Relaxed structures: P63/mmc C(0001) on Fm-3m Rb2PbCl6(111)

9 cells of C(0001) on 1 of Rb2PbCl6(111), with [1-210] along [10-1]; the film is strained by −2.7% and −2.7% in the plane and −0.4% along its normal. The learned potential PET-MAD placed the film on the substrate, for up to three pairs of terminations. DFT then relaxed up to 6 Å on each side of the interface, with the rest of the substrate held and the rest of the film rigid, and the same atoms of each slab alone.

The interface (C72Cl24Pb4Rb8), relaxed in r2SCAN+rVV10:
108
Lattice="7.1708 0 0 -3.5854 6.2101 0 0 0 48" pbc="T T F"
Cl 1.812 1.059 6.8
Cl 5.348 1.053 6.81
Cl 3.582 4.119 6.797
Rb 0.001 4.142 7.069
Pb 0.003 0.004 8.215
Cl -0.001 2.054 9.736
Cl -1.809 5.188 9.733
Cl 1.814 5.186 9.734
Rb 3.586 2.073 9.78
Rb 0 0 12.686
Cl 3.585 0.002 12.687
Cl 1.794 3.104 12.687
Cl 5.377 3.104 12.687
Pb 3.585 2.07 14.15
Cl 1.794 1.036 15.613
Cl 5.377 1.036 15.613
Rb 0 4.14 15.614
Cl 3.585 4.138 15.613
Cl 0 2.071 18.542
Rb 3.585 2.07 18.541
Cl -1.791 5.174 18.542
Cl 1.791 5.174 18.542
Pb 0 4.14 20.005
Rb 0 0 21.469
Cl -1.791 3.106 21.468
Cl 1.791 3.106 21.468
Cl 0 6.208 21.468
Cl 1.785 1.036 24.443
Cl 5.374 1.035 24.437
Rb -0.007 4.141 24.389
Cl 3.581 4.141 24.441
Pb 7.163 0.001 25.93
Rb 3.592 2.067 27.119
Cl -0.011 2.108 27.363
Cl -1.77 5.159 27.366
Cl 1.752 5.159 27.365
C 7.006 0.058 30.646
C 5.811 0.747 30.646
C 3.426 2.13 30.645
C 4.621 2.821 30.649
C 2.221 0.065 30.662
C 4.615 0.058 30.654
C 3.421 0.75 30.651
C 1.026 0.754 30.655
C 1.031 2.134 30.662
C 5.815 2.127 30.655
C -0.165 2.823 30.667
C 2.229 2.818 30.654
C -0.166 4.203 30.673
C 2.226 4.199 30.661
C 4.617 4.202 30.661
C -1.36 4.896 30.672
C 1.031 4.889 30.667
C 3.421 4.888 30.654
C 1.029 0.748 33.977
C 3.418 0.75 33.976
C 5.81 0.753 33.978
C -0.164 1.441 33.978
C 2.224 1.439 33.977
C 4.613 1.439 33.976
C -0.165 2.821 33.978
C 2.229 2.819 33.978
C 4.617 2.819 33.977
C -1.36 3.512 33.978
C 1.033 3.508 33.979
C 3.423 3.511 33.976
C -1.357 4.892 33.979
C 1.034 4.888 33.978
C 3.42 4.891 33.977
C -2.554 5.578 33.978
C -0.161 5.58 33.978
C 2.226 5.583 33.977
C 2.249 0.047 37.329
C 4.639 0.047 37.329
C 7.029 0.047 37.329
C 1.053 0.737 37.33
C 3.444 0.737 37.33
C 5.834 0.737 37.33
C 1.053 2.117 37.329
C 3.444 2.117 37.329
C 5.834 2.117 37.329
C -0.142 2.808 37.33
C 2.249 2.808 37.33
C 4.639 2.808 37.33
C -0.142 4.187 37.329
C 2.248 4.187 37.329
C 4.639 4.187 37.329
C -1.337 4.878 37.33
C 1.053 4.878 37.33
C 3.444 4.878 37.33
C 1.051 0.72 40.854
C 3.442 0.72 40.854
C 5.832 0.72 40.854
C -0.144 1.41 40.853
C 2.246 1.41 40.853
C 4.636 1.41 40.853
C -0.144 2.789 40.854
C 2.246 2.789 40.854
C 4.637 2.789 40.854
C -1.339 3.48 40.853
C 1.051 3.48 40.853
C 3.441 3.48 40.853
C -1.339 4.859 40.854
C 1.051 4.859 40.854
C 3.442 4.859 40.854
C -2.534 5.55 40.853
C -0.144 5.55 40.853
C 2.246 5.55 40.853

The strained slab of P63/mmc C(0001) alone (C72), relaxed in r2SCAN+rVV10:
72
Lattice="7.1708 0 0 -3.5854 6.2101 0 0 0 24" pbc="T T F"
C 2.187 0.057 6.92
C 4.578 0.056 6.92
C 6.968 0.056 6.92
C 0.992 0.747 6.92
C 3.383 0.747 6.92
C 5.773 0.747 6.92
C 0.992 2.127 6.92
C 3.383 2.127 6.92
C 5.772 2.127 6.92
C -0.203 2.817 6.92
C 2.187 2.817 6.92
C 4.577 2.817 6.919
C -0.203 4.196 6.92
C 2.187 4.197 6.92
C 4.577 4.196 6.919
C -1.399 4.887 6.92
C 0.992 4.887 6.92
C 3.382 4.887 6.92
C 1 0.759 10.321
C 3.39 0.76 10.319
C 5.78 0.76 10.32
C -0.195 1.45 10.321
C 2.194 1.45 10.32
C 4.585 1.451 10.32
C -0.195 2.83 10.319
C 2.195 2.83 10.32
C 4.585 2.831 10.321
C -1.39 3.521 10.32
C 1 3.52 10.321
C 3.39 3.521 10.322
C -1.391 4.9 10.32
C 0.999 4.9 10.321
C 3.389 4.9 10.319
C -2.586 5.59 10.321
C -0.196 5.591 10.321
C 2.194 5.59 10.32
C 2.237 0.075 13.738
C 4.627 0.075 13.738
C 7.018 0.075 13.738
C 1.042 0.766 13.738
C 3.432 0.766 13.738
C 5.822 0.766 13.738
C 1.042 2.145 13.738
C 3.432 2.145 13.738
C 5.823 2.145 13.738
C -0.153 2.836 13.738
C 2.237 2.836 13.738
C 4.627 2.836 13.738
C -0.153 4.215 13.738
C 2.237 4.215 13.738
C 4.627 4.215 13.738
C -1.348 4.906 13.738
C 1.042 4.906 13.738
C 3.432 4.906 13.738
C 1.04 0.748 17.262
C 3.43 0.748 17.262
C 5.82 0.748 17.262
C -0.156 1.438 17.262
C 2.235 1.438 17.262
C 4.625 1.438 17.262
C -0.155 2.818 17.262
C 2.235 2.818 17.262
C 4.625 2.818 17.262
C -1.351 3.508 17.262
C 1.04 3.508 17.262
C 3.43 3.508 17.262
C -1.35 4.888 17.262
C 1.04 4.888 17.262
C 3.43 4.888 17.262
C -2.546 5.578 17.262
C -0.156 5.578 17.262
C 2.235 5.578 17.262
